Relaxed crystal structures

Na2PS3 (C2/m), relaxed in r2SCAN:
{"group": "C2/m", "cell": {"a": 6.746, "b": 11.211, "c": 7.527, "beta": 107.05}, "sites": [["Na", "4g", 0, 0.1624, 0], ["Na", "4h", 0, 0.316, 0.5], ["P", "4i", 0.4456, 0, 0.8421], ["S", "4i", 0.2949, 0, 0.2429], ["S", "8j", 0.2234, 0.3488, 0.2313]]}

Na3PS4 (I-43m), relaxed in r2SCAN:
{"group": "I-43m", "cell": {"a": 6.973}, "sites": [["Na", "6b", 0, 0.5, 0.5], ["P", "2a", 0, 0, 0], ["S", "8c", 0.1706, 0.1706, 0.1706]]}

NaAgS (Fddd), relaxed in r2SCAN:
{"group": "Fddd", "origin": 2, "cell": {"a": 9.379, "b": 9.505, "c": 12.462}, "sites": [["Na", "16g", 0.125, 0.125, 0.4855], ["Ag", "16c", 0, 0, 0], ["S", "16e", 0.8562, 0.125, 0.125]]}

NaCuS (Fddd), relaxed in r2SCAN:
{"group": "Fddd", "origin": 2, "cell": {"a": 8.876, "b": 9.721, "c": 11.45}, "sites": [["Na", "16g", 0.125, 0.125, 0.4825], ["Cu", "16c", 0, 0, 0], ["S", "16e", 0.8793, 0.125, 0.125]]}

NaCuS (Cmcm), relaxed in r2SCAN:
{"group": "Cmcm", "cell": {"a": 5.776, "b": 7.246, "c": 5.575}, "sites": [["Cu", "4a", 0, 0, 0], ["S", "4c", 0, 0.2253, 0.25], ["Na", "4c", 0, 0.6374, 0.25]]}

NaAuS (Fddd), relaxed in r2SCAN:
{"group": "Fddd", "origin": 2, "cell": {"a": 9.232, "b": 10.044, "c": 11.77}, "sites": [["Na", "16g", 0.125, 0.125, 0.4747], ["Au", "16c", 0, 0, 0], ["S", "16e", 0.86, 0.125, 0.125]]}

NaAgS (P4222), relaxed in r2SCAN:
{"group": "P4_222", "cell": {"a": 6.62, "c": 6.39}, "sites": [["Na", "2b", 0.5, 0.5, 0], ["Na", "2c", 0, 0.5, 0], ["Ag", "4j", 0.2412, 0, 0], ["S", "4n", 0.2635, 0.2635, 0.25]]}

Na4Ag2S3 (C2), relaxed in r2SCAN:
{"group": "C2", "cell": {"a": 6.624, "b": 18.877, "c": 6.636, "beta": 90.01}, "sites": [["Na", "2b", 0, 0.009, 0.5], ["Na", "2b", 0, 0.4987, 0.5], ["Na", "2a", 0, 0.6665, 0], ["Na", "2b", 0, 0.6724, 0.5], ["Na", "2a", 0, 0.3378, 0], ["Na", "2a", 0, 0.8477, 0], ["Na", "2b", 0, 0.3221, 0.5], ["Na", "2b", 0, 0.8379, 0.5], ["Ag", "4c", 0.2478, 0.0053, -0.0152], ["Ag", "4c", -0.0148, 0.1676, 0.2342], ["S", "4c", 0.2604, 0.0866, 0.2595], ["S", "4c", 0.7312, 0.2571, 0.2421], ["S", "4c", 0.2466, 0.4158, 0.2685]]}

NaAgS (C2/m), relaxed in r2SCAN:
{"group": "C2/m", "cell": {"a": 6.433, "b": 18.947, "c": 6.866, "beta": 89.68}, "sites": [["Na", "4g", 0, 0.5912, 0], ["Na", "4h", 0, 0.5832, 0.5], ["Na", "4h", 0, 0.7617, 0.5], ["Ag", "8j", 0.0044, 0.0841, 0.235], ["Ag", "4e", 0.25, 0.25, 0], ["S", "4i", 0.2794, 0, 0.2413], ["S", "8j", 0.7304, 0.1683, 0.2629]]}

Na5InS4 (Pmmn), relaxed in r2SCAN:
{"group": "Pmmn", "origin": 1, "cell": {"a": 8.936, "b": 8.7, "c": 6.596}, "sites": [["In", "2a", 0, 0, 0.2271], ["Na", "2b", 0, 0.5, 0.186], ["Na", "8g", 0.2975, 0.2594, 0.2553], ["S", "4e", 0, 0.2411, 0.4268], ["S", "4f", 0.2328, 0, 0.0206]]}
